Relaxed surfaces of Ta3Ga2 (P4132)

Miller indices refer to the conventional cell with roughly a = 6.9 Å. A slab's termination, or an adsorbate's site, needn't be the most stable one. Unless it was free, the lattice is the bulk crystal's, which may come from another functional.

A (110) slab (16 Ga and 24 Ta atoms), relaxed in RPBE:
40
Lattice="6.9949 0 0 0 9.8923 0 0 0 23.9891" pbc="T T F"
Ga 3.932 2.461 7.633
Ga 4.812 4.958 7.633
Ta 5.443 7.703 7.808
Ta 3.3 9.608 7.808
Ga 5.914 0.651 8.051
Ga 2.829 6.768 8.051
Ta 1.532 1.58 8.783
Ta 0.217 5.839 8.783
Ta 0.874 8.656 9.046
Ta 6.202 3.237 9.432
Ta 2.542 4.182 9.432
Ta 4.372 8.656 10.048
Ta 3.889 1.756 10.426
Ta 4.855 5.663 10.426
Ga 6.542 0.631 10.717
Ga 2.201 6.788 10.717
Ga 1.33 2.475 11.367
Ga 0.419 4.944 11.367
Ta 6.649 7.783 11.528
Ta 2.095 9.529 11.528
Ta 5.592 2.837 12.461
Ta 3.152 4.582 12.461
Ga 3.916 7.421 12.622
Ga 4.827 9.89 12.622
Ga 3.045 1.842 13.272
Ga 5.699 5.577 13.272
Ta 0.391 0.717 13.563
Ta 1.358 6.702 13.563
Ta 0.874 3.71 13.941
Ta 6.039 8.183 14.557
Ta 2.704 9.129 14.557
Ta 4.372 3.71 14.943
Ta 5.029 0.893 15.206
Ta 3.714 6.526 15.206
Ga 2.417 1.822 15.938
Ga 6.327 5.597 15.938
Ta 6.798 2.757 16.181
Ta 1.946 4.662 16.181
Ga 0.435 0.012 16.356
Ga 1.314 7.407 16.356

A (110) slab with H added as an adsorbate (16 Ga, 1 H and 24 Ta atoms), relaxed in RPBE with the first 20 atoms held:
41
Lattice="6.9949 0 0 0 9.8923 0 0 0 23.9891" pbc="T T F"
Ga 3.932 2.461 6.383
Ga 4.812 4.958 6.383
Ta 5.443 7.703 6.558
Ta 3.3 9.608 6.558
Ga 5.914 0.651 6.801
Ga 2.829 6.768 6.801
Ta 1.532 1.58 7.533
Ta 0.217 5.839 7.533
Ta 0.874 8.656 7.796
Ta 6.202 3.237 8.182
Ta 2.542 4.182 8.182
Ta 4.372 8.656 8.798
Ta 3.889 1.756 9.176
Ta 4.855 5.663 9.176
Ga 6.542 0.631 9.467
Ga 2.201 6.788 9.467
Ga 1.33 2.475 10.117
Ga 0.419 4.944 10.117
Ta 6.649 7.783 10.278
Ta 2.095 9.529 10.278
Ta 5.588 2.844 11.196
Ta 3.154 4.574 11.195
Ga 4.819 0.002 11.365
Ga 3.924 7.415 11.365
Ga 3.042 1.847 12.023
Ga 5.702 5.572 12.024
Ta 0.392 0.724 12.294
Ta 1.358 6.695 12.294
Ta 0.873 3.711 12.715
Ta 6.024 8.196 13.3
Ta 2.718 9.108 13.3
Ta 4.374 3.707 13.708
Ta 5.064 0.935 13.93
Ta 3.681 6.478 13.929
Ga 2.452 1.783 14.685
Ga 6.292 5.631 14.696
Ga 0.457 0.033 15.07
Ta 6.877 2.856 15.087
Ta 1.869 4.553 15.092
Ga 1.29 7.377 15.073
H 0.882 3.692 16.579

A (110) slab with H added as an adsorbate (16 Ga, 1 H and 24 Ta atoms), relaxed in RPBE with the first 20 atoms held:
41
Lattice="6.9949 0 0 0 9.8923 0 0 0 23.9891" pbc="T T F"
Ga 3.932 2.461 6.383
Ga 4.812 4.958 6.383
Ta 5.443 7.703 6.558
Ta 3.3 9.608 6.558
Ga 5.914 0.651 6.801
Ga 2.829 6.768 6.801
Ta 1.532 1.58 7.533
Ta 0.217 5.839 7.533
Ta 0.874 8.656 7.796
Ta 6.202 3.237 8.182
Ta 2.542 4.182 8.182
Ta 4.372 8.656 8.798
Ta 3.889 1.756 9.176
Ta 4.855 5.663 9.176
Ga 6.542 0.631 9.467
Ga 2.201 6.788 9.467
Ga 1.33 2.475 10.117
Ga 0.419 4.944 10.117
Ta 6.649 7.783 10.278
Ta 2.095 9.529 10.278
Ta 3.207 4.537 11.112
Ta 5.623 2.807 11.283
Ga 3.931 7.39 11.369
Ga 4.835 9.864 11.383
Ga 3.048 1.806 11.998
Ga 5.707 5.526 12.072
Ta 1.33 6.736 12.233
Ta 0.374 0.75 12.34
Ta 1.066 3.816 12.731
Ta 5.981 8.15 13.335
Ta 2.644 9.044 13.317
Ta 4.192 3.651 13.725
Ta 3.545 6.372 13.906
Ta 4.945 0.856 13.982
H 4.243 8.297 14.385
Ga 2.323 1.727 14.688
Ta 6.723 2.675 14.735
Ga 6.174 5.497 14.747
Ga 1.155 7.285 15.043
Ga 0.35 9.844 15.1
Ta 1.818 4.53 15.181

A (110) slab with H added as an adsorbate (16 Ga, 1 H and 24 Ta atoms), relaxed in RPBE with the first 20 atoms held:
41
Lattice="6.9949 0 0 0 9.8923 0 0 0 23.9891" pbc="T T F"
Ga 3.932 2.461 6.383
Ga 4.812 4.958 6.383
Ta 5.443 7.703 6.558
Ta 3.3 9.608 6.558
Ga 5.914 0.651 6.801
Ga 2.829 6.768 6.801
Ta 1.532 1.58 7.533
Ta 0.217 5.839 7.533
Ta 0.874 8.656 7.796
Ta 6.202 3.237 8.182
Ta 2.542 4.182 8.182
Ta 4.372 8.656 8.798
Ta 3.889 1.756 9.176
Ta 4.855 5.663 9.176
Ga 6.542 0.631 9.467
Ga 2.201 6.788 9.467
Ga 1.33 2.475 10.117
Ga 0.419 4.944 10.117
Ta 6.649 7.783 10.278
Ta 2.095 9.529 10.278
Ta 3.21 4.534 11.091
Ta 5.629 2.809 11.307
Ga 3.933 7.377 11.369
Ga 4.833 9.853 11.386
Ga 3.059 1.816 11.992
Ga 5.706 5.514 12.08
Ta 1.33 6.733 12.241
Ta 0.381 0.728 12.337
Ta 1.083 3.827 12.713
Ta 5.966 8.12 13.322
Ta 2.663 9.059 13.284
Ta 4.208 3.656 13.781
Ta 3.576 6.388 13.913
Ta 4.904 0.848 13.974
Ga 2.264 1.719 14.634
Ta 6.744 2.686 14.722
Ga 6.207 5.523 14.752
Ga 1.184 7.316 15.063
Ga 0.322 9.817 15.101
Ta 1.847 4.557 15.163
H 4.87 2.418 15.289

A (110) slab with H added as an adsorbate (16 Ga, 1 H and 24 Ta atoms), relaxed in RPBE with the first 20 atoms held:
41
Lattice="6.9949 0 0 0 9.8923 0 0 0 23.9891" pbc="T T F"
Ga 3.932 2.461 6.383
Ga 4.812 4.958 6.383
Ta 5.443 7.703 6.558
Ta 3.3 9.608 6.558
Ga 5.914 0.651 6.801
Ga 2.829 6.768 6.801
Ta 1.532 1.58 7.533
Ta 0.217 5.839 7.533
Ta 0.874 8.656 7.796
Ta 6.202 3.237 8.182
Ta 2.542 4.182 8.182
Ta 4.372 8.656 8.798
Ta 3.889 1.756 9.176
Ta 4.855 5.663 9.176
Ga 6.542 0.631 9.467
Ga 2.201 6.788 9.467
Ga 1.33 2.475 10.117
Ga 0.419 4.944 10.117
Ta 6.649 7.783 10.278
Ta 2.095 9.529 10.278
Ta 5.608 2.831 11.189
Ta 3.136 4.588 11.189
Ga 3.921 7.422 11.365
Ga 4.823 9.889 11.365
Ga 3.056 1.866 12.012
Ga 5.688 5.554 12.012
Ta 0.385 0.723 12.312
Ta 1.363 6.696 12.312
Ta 0.874 3.71 12.722
Ta 6.059 8.191 13.296
Ta 2.685 9.121 13.296
Ta 4.372 3.71 13.769
Ta 5.022 0.881 13.942
Ta 3.721 6.539 13.942
Ga 2.337 1.789 14.616
Ga 6.407 5.63 14.616
Ta 6.742 2.796 14.998
Ta 2.002 4.623 14.998
Ga 0.412 0.021 15.116
Ga 1.337 7.398 15.116
H 4.372 3.71 15.647
